Relaxed structures from a DFT study of the 180° domain wall on (010) in polar orthorhombic (Pca21) Zr0.986Si0.014O2

They can include metastable forms and reference structures, such as a clean host or a free molecule. Learned potentials proposed many of the starting structures, and made any amorphous part.

The alloy with the wall at one place (O144SiZr71), relaxed in r2SCAN+rVV10:
216
Lattice="5.0821 5.2679 0 -5.0821 5.2679 0 0.2678 -0.0418 45.6316" pbc="T T T"
O -1.156 1.411 0.196
O -3.697 6.482 0.196
O 1.385 6.482 0.196
O -1.156 6.679 0.196
Zr 0.123 2.791 1.187
Zr -2.418 5.103 1.188
Zr 2.664 5.103 1.188
Zr 0.123 8.059 1.187
O -1.712 3.33 2.193
O -4.253 4.564 2.193
O 0.83 4.564 2.193
O -1.711 8.598 2.193
O 0.827 1.931 2.9
O -1.714 5.964 2.9
O 3.368 5.964 2.9
O 0.827 7.199 2.9
Zr 0.12 0.157 3.898
Zr 0.12 5.425 3.897
Zr -2.421 7.737 3.898
Zr 2.661 7.737 3.898
O 1.384 3.849 4.898
O -1.157 4.046 4.898
O 3.925 4.046 4.898
O 1.384 9.117 4.898
O -1.16 1.412 5.277
O -3.701 6.483 5.277
O 1.381 6.483 5.277
O -1.16 6.68 5.277
Zr 0.118 2.792 6.269
Zr -2.423 5.104 6.269
Zr 2.659 5.104 6.269
Zr 0.118 8.06 6.269
O -1.716 3.332 7.275
O -4.257 4.564 7.275
O 0.825 4.564 7.275
O -1.715 8.6 7.275
O 0.821 1.931 7.982
O -1.719 5.965 7.981
O 3.362 5.965 7.982
O 0.821 7.199 7.982
Zr 0.114 0.158 8.979
Zr 0.114 5.426 8.979
Zr -2.427 7.738 8.979
Zr 2.655 7.738 8.979
O 1.378 3.85 9.98
O -1.163 4.047 9.979
O 3.918 4.047 9.98
O 1.378 9.117 9.979
O -1.166 1.413 10.358
O -3.707 6.483 10.358
O 1.375 6.483 10.358
O -1.166 6.681 10.358
Zr 0.112 2.793 11.35
Zr -2.429 5.104 11.35
Zr 2.653 5.104 11.35
Zr 0.112 8.06 11.35
O -1.723 3.331 12.354
O -4.263 4.565 12.355
O 0.819 4.565 12.357
O -1.721 8.601 12.357
O 0.815 1.931 13.062
O -1.724 5.965 13.062
O 3.356 5.965 13.064
O 0.816 7.2 13.063
Zr 0.107 0.159 14.06
Zr 0.107 5.426 14.061
Zr -2.435 7.738 14.06
Zr 2.649 7.74 14.06
O 1.373 3.847 15.061
O -1.17 4.048 15.057
O 3.912 4.047 15.067
O 1.371 9.12 15.061
O -1.172 1.411 15.439
O -3.713 6.481 15.437
O 1.369 6.486 15.44
O -1.173 6.685 15.441
Zr 0.106 2.788 16.434
Zr -2.434 5.105 16.434
Zr 2.646 5.107 16.43
Zr 0.107 8.066 16.427
O -1.734 3.325 17.423
O -4.265 4.564 17.447
O 0.806 4.567 17.425
O -1.712 8.613 17.461
O 0.811 1.92 18.141
O -1.721 5.973 18.14
O 3.342 5.953 18.149
O 0.807 7.202 18.141
Zr 0.119 5.438 19.131
Zr -2.435 7.729 19.142
Zr 2.633 7.748 19.135
Zr 0.085 0.142 19.157
O 1.366 3.858 20.093
O -1.185 4.068 20.1
O 1.361 9.112 20.146
O 3.894 4.043 20.25
O -1.18 1.435 20.494
O -3.715 6.482 20.502
O 1.373 6.494 20.523
O -1.174 6.681 20.541
Zr 0.09 2.83 21.418
Zr -2.427 5.121 21.523
Zr 2.627 5.108 21.578
Zr 0.112 8.029 21.552
O 0.731 4.626 22.421
O -1.703 3.388 22.472
O -4.269 4.559 22.459
O 3.183 3.268 22.694
O 0.854 1.983 23.145
O 3.505 5.948 23.183
O 0.945 7.211 23.195
O -1.854 6.152 23.307
Si 2.334 2.342 23.863
Zr -2.177 2.433 24.212
Zr -4.767 5.355 24.233
Zr 0.277 5.491 24.233
O 1.766 3.673 24.93
O -3.415 3.835 25.146
O -0.869 3.973 25.102
O -3.342 6.551 25.334
O -0.807 9.353 25.288
O 1.688 6.431 25.495
O -0.861 1.387 25.551
O -0.81 6.507 25.72
Zr 0.461 2.751 26.471
Zr 2.958 5.045 26.516
Zr -2.122 5.071 26.514
Zr 0.349 8.019 26.502
O 1.091 4.526 27.414
O -1.406 3.298 27.493
O -3.964 4.553 27.507
O -1.449 8.551 27.553
O 1.127 1.881 28.176
O 3.644 5.917 28.215
O 1.097 7.158 28.216
O -1.467 5.885 28.285
Zr -2.137 2.435 29.191
Zr -4.675 5.38 29.211
Zr 0.401 5.382 29.195
Zr -2.131 7.677 29.238
O -3.409 3.809 30.207
O 1.662 3.812 30.183
O -0.867 3.997 30.211
O -0.867 9.269 30.218
O -0.877 1.375 30.577
O -3.421 6.445 30.593
O 1.667 6.439 30.58
O -0.859 6.622 30.608
Zr 0.401 2.75 31.575
Zr -2.131 5.056 31.579
Zr 2.944 5.066 31.573
Zr 0.412 8.017 31.581
O -1.432 3.287 32.584
O -3.969 4.52 32.586
O 1.11 4.521 32.577
O -1.435 8.552 32.58
O 1.102 1.89 33.293
O -1.438 5.916 33.296
O 3.649 5.92 33.286
O 1.108 7.153 33.292
Zr -2.139 2.425 34.29
Zr -4.679 5.382 34.287
Zr 0.401 5.38 34.287
Zr -2.14 7.694 34.285
O -3.417 3.805 35.288
O 1.664 3.807 35.286
O -0.876 4 35.288
O -0.876 9.269 35.285
O -0.879 1.367 35.666
O -3.42 6.44 35.668
O 1.662 6.439 35.666
O -0.878 6.635 35.667
Zr 0.401 2.747 36.658
Zr -2.14 5.06 36.658
Zr 2.942 5.059 36.657
Zr 0.4 8.015 36.657
O -1.435 3.287 37.663
O -3.976 4.52 37.663
O 1.106 4.52 37.663
O -1.435 8.554 37.663
O 1.102 1.888 38.371
O -1.439 5.92 38.371
O 3.644 5.92 38.37
O 1.102 7.155 38.37
Zr -2.144 2.426 39.367
Zr -4.685 5.382 39.367
Zr 0.397 5.381 39.367
Zr -2.144 7.694 39.368
O -3.422 3.806 40.367
O 1.66 3.806 40.367
O -0.881 4.002 40.367
O -0.881 9.27 40.367
O -0.884 1.368 40.747
O -3.425 6.44 40.747
O 1.657 6.44 40.747
O -0.883 6.636 40.747
Zr 0.396 2.748 41.738
Zr -2.145 5.061 41.738
Zr 2.937 5.06 41.738
Zr 0.396 8.016 41.738
O -1.44 3.288 42.744
O -3.981 4.521 42.744
O 1.101 4.521 42.744
O -1.44 8.556 42.743
O 1.098 1.888 43.451
O -1.443 5.921 43.451
O 3.639 5.921 43.451
O 1.098 7.156 43.451
Zr 0.392 0.115 44.448
Zr 0.392 5.382 44.448
Zr -2.149 7.695 44.448
Zr 2.933 7.695 44.448
O -3.426 3.807 45.448
O 1.656 3.807 45.448
O -0.885 4.003 45.448
O -0.885 9.271 45.448

The alloy with the wall at one place (O144SiZr71), relaxed in r2SCAN+rVV10:
216
Lattice="5.0821 5.2679 0 -5.0821 5.2679 0 0.2678 -0.0418 45.6316" pbc="T T T"
O 1.372 3.737 0.077
O -1.168 4.148 0.08
O 3.914 4.148 0.079
O 1.372 9.005 0.077
Zr 0.071 2.518 1.208
Zr -2.468 5.37 1.209
Zr 2.614 5.37 1.209
Zr 0.071 7.786 1.208
O 1.808 1.881 2.246
O -0.733 6.01 2.246
O 4.349 6.01 2.246
O 1.808 7.149 2.246
O -0.779 3.388 2.838
O -3.32 4.504 2.839
O 1.762 4.504 2.839
O -0.779 8.656 2.838
Zr -2.53 2.774 3.888
Zr 2.552 2.774 3.888
Zr 0.011 5.117 3.889
Zr 0.011 10.384 3.889
O -1.245 1.427 4.901
O -3.786 6.465 4.901
O 1.296 6.465 4.901
O -1.245 6.695 4.901
O 1.3 3.837 5.258
O -1.241 4.055 5.258
O 3.841 4.055 5.258
O 1.3 9.105 5.258
Zr 0.021 2.474 6.257
Zr -2.52 5.419 6.256
Zr 2.562 5.419 6.256
Zr 0.021 7.742 6.257
O 1.85 1.928 7.261
O -0.691 5.966 7.261
O 4.391 5.966 7.261
O 1.85 7.196 7.26
O -0.694 3.331 7.961
O -3.235 4.563 7.96
O 1.846 4.563 7.961
O -0.694 8.599 7.961
Zr -2.529 2.791 8.954
Zr 2.553 2.791 8.954
Zr 0.012 5.104 8.954
Zr 0.012 10.372 8.954
O -1.254 1.41 9.947
O -3.795 6.485 9.947
O 1.287 6.486 9.947
O -1.254 6.678 9.948
O 1.291 3.851 10.331
O -1.25 4.045 10.33
O 3.832 4.046 10.33
O 1.291 9.119 10.33
Zr 0.009 2.472 11.31
Zr -2.53 5.425 11.31
Zr 2.551 5.426 11.309
Zr 0.01 7.739 11.31
O 1.841 1.927 12.317
O -0.699 5.969 12.317
O 4.382 5.97 12.317
O 1.842 7.197 12.316
O -0.688 3.33 13.017
O -3.233 4.566 13.017
O 1.849 4.568 13.018
O -0.693 8.601 13.016
Zr -2.524 2.788 14.01
Zr 2.555 2.794 14.004
Zr 0.019 5.11 14.009
Zr 0.019 10.377 14.006
O -1.252 1.42 15.024
O -3.791 6.478 15.02
O 1.289 6.479 15.019
O -1.255 6.695 15.011
O 1.297 3.836 15.386
O -1.248 4.066 15.369
O 3.835 4.067 15.375
O 1.294 9.102 15.378
Zr 0.006 2.481 16.38
Zr -2.533 5.417 16.365
Zr 2.549 5.412 16.378
Zr -0.011 7.76 16.373
O -0.785 6.026 17.416
O 1.725 7.134 17.436
O 1.75 1.87 17.459
O 4.29 6.03 17.456
O -0.733 3.383 18.014
O -3.276 4.534 18.024
O -0.747 8.653 18.039
O 1.819 4.544 18.052
Zr -2.493 2.753 19.021
Zr 0.075 5.181 19.045
Zr 2.6 2.748 19.077
Zr 0.083 10.404 19.076
O -1.255 1.485 20.195
O 1.309 6.396 20.246
O -1.21 6.791 20.163
O -1.241 4.171 20.282
O -3.791 6.39 20.287
O 1.284 8.94 20.302
O 1.293 3.72 20.372
O 3.855 4.19 20.413
Zr -0.092 2.607 21.466
Zr -2.519 5.228 21.528
Zr 2.564 5.371 21.503
Zr -0.053 7.888 21.597
O -1.504 3.548 22.608
O -4.069 4.425 22.631
O -1.114 6.207 22.665
O 1.135 4.335 22.787
O 3.909 6.25 22.824
O 3.482 3.505 22.869
O 1.33 6.962 22.854
O 1.332 1.837 23.006
Si 2.062 3.187 23.574
Zr -2.293 2.506 24.159
Zr 0.038 5.58 24.195
Zr 0.257 0.114 24.255
O 1.696 3.608 25.104
O -0.959 4.056 25.154
O 1.548 9.018 25.205
O -1.067 1.473 25.429
O 4.193 4.214 25.393
O 1.512 6.414 25.408
O -1.04 6.599 25.596
O -3.692 6.313 25.657
Zr 0.304 2.676 26.542
Zr -2.273 5.073 26.548
Zr 0.182 8.015 26.541
Zr 2.783 5.094 26.555
O -1.508 3.273 27.531
O 0.981 4.478 27.462
O -4.026 4.431 27.641
O -1.573 8.564 27.595
O 3.585 5.935 28.189
O 1.023 7.076 28.176
O 0.995 1.865 28.262
O -1.55 5.909 28.262
Zr -4.794 5.353 29.245
Zr 0.271 5.352 29.211
Zr 2.807 7.698 29.203
Zr -2.264 7.672 29.262
O 1.529 3.79 30.215
O -1.006 3.986 30.227
O -1.004 9.26 30.243
O 1.541 9.036 30.26
O -1.023 1.364 30.593
O -3.548 6.415 30.63
O 1.527 6.41 30.579
O -0.995 6.608 30.615
Zr 0.264 2.726 31.587
Zr -2.264 5.034 31.6
Zr 2.804 5.054 31.588
Zr 0.271 7.991 31.601
O -1.552 3.274 32.608
O -4.094 4.492 32.615
O 0.979 4.498 32.594
O -1.564 8.541 32.599
O 0.966 1.87 33.299
O -1.568 5.906 33.3
O 3.515 5.906 33.292
O 0.982 7.126 33.293
Zr 0.257 0.092 34.29
Zr 0.257 5.355 34.29
Zr -2.287 7.682 34.287
Zr 2.799 7.68 34.294
O 1.521 3.778 35.303
O -1.019 3.995 35.306
O 4.063 3.996 35.303
O 1.523 9.043 35.306
O -1.026 1.369 35.661
O -3.566 6.404 35.66
O 1.516 6.402 35.658
O -1.024 6.637 35.658
Zr 0.266 2.716 36.659
Zr -2.276 5.058 36.66
Zr 2.807 5.057 36.66
Zr 0.264 7.983 36.658
O -1.479 3.334 37.726
O -4.021 4.44 37.727
O 1.061 4.44 37.726
O -1.481 8.601 37.725
O 1 1.822 38.314
O -1.541 5.952 38.315
O 3.541 5.951 38.315
O 1.001 7.09 38.313
Zr 0.196 0.047 39.339
Zr 0.196 5.314 39.339
Zr -2.347 7.731 39.338
Zr 2.735 7.73 39.338
O 1.446 3.687 40.484
O -1.094 4.093 40.487
O 3.988 4.093 40.487
O 1.446 8.954 40.485
O -1.025 1.499 40.63
O -3.566 6.281 40.633
O 1.515 6.281 40.633
O -1.025 6.767 40.63
Zr 0.278 2.595 41.813
Zr -2.259 5.189 41.813
Zr 2.823 5.189 41.813
Zr 0.278 7.863 41.813
O 1.523 1.577 43.101
O -1.002 3.614 43.096
O -3.543 4.177 43.097
O 1.539 4.177 43.097
O -1.016 6.215 43.097
O 4.066 6.215 43.097
O 1.523 6.844 43.101
O -1.002 8.882 43.096
Zr 2.787 2.598 44.363
Zr 0.251 5.199 44.364
Zr 2.787 7.866 44.363
Zr 0.251 10.467 44.364
O -0.99 1.511 45.56
O -3.532 6.291 45.563
O 1.55 6.291 45.563
O -0.99 6.779 45.56

The alloy with the wall at one place (O144SiZr71), relaxed in r2SCAN+rVV10:
216
Lattice="5.0821 5.2679 0 -5.0821 5.2679 0 0.2678 -0.0418 45.6316" pbc="T T T"
O 1.277 3.775 0.002
O -1.265 4.125 -0.004
O 3.817 4.124 -0.004
O 1.277 9.042 0.002
Zr 0.074 2.549 1.219
Zr -2.471 5.344 1.218
Zr 2.611 5.344 1.218
Zr 0.073 7.817 1.219
O 1.769 1.869 2.279
O -0.771 6.016 2.278
O 4.311 6.016 2.278
O 1.769 7.137 2.279
O -0.828 3.417 2.814
O -3.368 4.468 2.813
O 1.714 4.468 2.813
O -0.828 8.685 2.814
Zr -2.52 2.76 3.898
Zr 2.563 2.76 3.898
Zr 0.021 5.124 3.896
Zr 0.021 10.392 3.896
O -1.217 1.436 4.925
O -3.758 6.445 4.924
O 1.324 6.445 4.925
O -1.217 6.704 4.925
O 1.329 3.825 5.264
O -1.211 4.056 5.264
O 3.87 4.056 5.264
O 1.329 9.092 5.264
Zr 0.06 2.467 6.277
Zr -2.482 5.411 6.278
Zr 2.6 5.411 6.278
Zr 0.06 7.735 6.277
O 1.889 1.918 7.286
O -0.651 5.959 7.286
O 4.431 5.959 7.286
O 1.889 7.186 7.286
O -0.645 3.329 7.977
O -3.186 4.546 7.977
O 1.896 4.546 7.977
O -0.645 8.597 7.977
Zr -2.462 2.777 8.978
Zr 2.62 2.776 8.978
Zr 0.079 5.097 8.977
Zr 0.079 10.365 8.977
O -1.175 1.401 9.974
O -3.716 6.47 9.974
O 1.366 6.47 9.974
O -1.175 6.67 9.975
O 1.369 3.838 10.354
O -1.171 4.032 10.354
O 3.911 4.032 10.354
O 1.369 9.107 10.354
Zr 0.099 2.455 11.339
Zr -2.443 5.414 11.34
Zr 2.639 5.414 11.339
Zr 0.099 7.723 11.339
O -0.596 5.948 12.344
O 4.486 5.948 12.342
O -3.138 7.186 12.344
O 1.945 7.187 12.341
O -0.582 3.315 13.05
O 1.959 4.549 13.05
O -3.122 4.549 13.05
O -0.581 8.585 13.05
Zr -2.41 2.773 14.041
Zr 2.672 2.775 14.043
Zr 0.131 5.089 14.041
Zr 0.13 10.359 14.041
O -1.125 1.395 15.037
O -3.664 6.467 15.043
O 1.415 6.465 15.034
O -1.127 6.664 15.04
O 1.419 3.829 15.422
O -1.122 4.029 15.417
O 3.961 4.03 15.416
O 1.42 9.104 15.418
Zr 0.141 2.449 16.404
Zr -2.394 5.406 16.4
Zr 2.688 5.409 16.409
Zr 0.151 7.721 16.4
O -0.56 0.68 17.42
O -0.566 5.958 17.415
O -3.123 7.158 17.442
O 1.986 7.183 17.402
O -0.54 3.322 18.099
O -3.073 4.545 18.114
O 1.996 4.537 18.106
O -0.54 8.596 18.098
Zr -2.354 2.762 19.109
Zr 2.738 2.768 19.096
Zr 0.169 5.089 19.101
Zr 0.212 10.362 19.106
O -1.049 1.413 20.114
O 1.478 6.441 20.091
O -1.072 6.689 20.109
O -3.587 6.429 20.224
O 4.019 4.053 20.446
O 1.475 3.797 20.475
O -1.083 4.044 20.454
O 1.466 9.047 20.469
Zr 2.735 5.385 21.431
Zr 0.224 2.444 21.498
Zr -2.332 5.373 21.548
Zr 0.161 7.72 21.48
O -0.523 5.895 22.429
O 4.481 5.98 22.494
O 1.874 7.028 22.544
O -3.07 7.161 22.791
O -0.71 3.316 23.03
O -3.255 4.438 23.083
O 2.083 4.396 23.116
O -0.773 8.495 23.109
Si 2.801 2.91 23.999
Zr 0.264 4.964 24.039
Zr -2.395 2.699 24.126
Zr 0.143 10.349 24.139
O 1.44 3.32 25.096
O -1.504 6.933 25.065
O -1.259 1.476 25.272
O 3.79 4.117 25.263
O 1.23 6.214 25.31
O -1.113 4.171 25.364
O 1.341 8.818 25.416
O -3.992 6.066 25.601
Zr -0.118 7.73 26.423
Zr 0.149 2.527 26.537
Zr -2.487 5.169 26.587
Zr 2.662 5.275 26.592
O 1.278 4.222 27.64
O -1.153 6.261 27.731
O -1.215 8.885 27.746
O -1.18 3.573 27.809
O 1.341 6.847 27.818
O 3.913 6.252 27.866
O 1.359 1.604 27.968
O -3.653 4.247 27.957
Zr 0.156 5.255 29.056
Zr -2.355 7.859 29.115
Zr 2.641 7.858 29.068
Zr 0.188 0.049 29.162
O 1.403 3.718 30.215
O -1.123 4.175 30.291
O 3.955 4.163 30.279
O 1.328 6.342 30.417
O -1.185 6.753 30.38
O 1.416 8.952 30.358
O -1.212 1.508 30.453
O -3.742 6.379 30.528
Zr 0.105 2.731 31.56
Zr -2.437 5.107 31.593
Zr 2.642 5.157 31.563
Zr 0.089 7.969 31.588
O 3.432 3.349 32.589
O -1.615 3.357 32.627
O 0.916 4.496 32.59
O 0.912 9.745 32.644
O 0.947 1.864 33.222
O -1.554 6.014 33.186
O 3.5 5.989 33.211
O 0.982 7.107 33.196
Zr 0.181 0.126 34.266
Zr 0.188 5.382 34.254
Zr -2.366 7.73 34.254
Zr 2.727 7.725 34.265
O 1.444 3.808 35.273
O -1.094 4.042 35.277
O 3.984 4.037 35.271
O 1.447 9.068 35.285
O -1.1 1.404 35.635
O -3.635 6.444 35.63
O 1.442 6.437 35.622
O -1.097 6.669 35.615
Zr 0.194 2.757 36.638
Zr -2.349 5.087 36.636
Zr 2.733 5.087 36.635
Zr 0.189 8.019 36.634
O -1.611 8.586 37.648
O -1.606 3.321 37.654
O -4.151 4.52 37.652
O 0.934 4.52 37.651
O 0.937 1.893 38.326
O -1.601 5.948 38.323
O 3.478 5.945 38.327
O 0.939 7.159 38.323
Zr 0.213 0.12 39.333
Zr 0.214 5.388 39.333
Zr -2.327 7.717 39.333
Zr 2.755 7.716 39.332
O 1.487 3.797 40.361
O -1.054 4.038 40.362
O 4.028 4.036 40.361
O 1.487 9.065 40.362
O -1.054 1.418 40.694
O -3.594 6.416 40.692
O 1.487 6.416 40.693
O -1.054 6.686 40.692
Zr 0.253 2.731 41.718
Zr -2.289 5.1 41.716
Zr 2.793 5.1 41.716
Zr 0.253 7.999 41.718
O -1.422 3.402 42.82
O -3.963 4.428 42.819
O 1.119 4.428 42.819
O -1.423 8.67 42.819
O 1.048 1.834 43.336
O -1.491 5.996 43.334
O 3.59 5.996 43.334
O 1.049 7.102 43.336
Zr 0.191 0.037 44.392
Zr 0.192 5.305 44.391
Zr -2.345 7.785 44.393
Zr 2.737 7.785 44.393
O -1.008 1.523 45.626
O -3.547 6.293 45.622
O 1.535 6.293 45.622
O -1.008 6.79 45.626
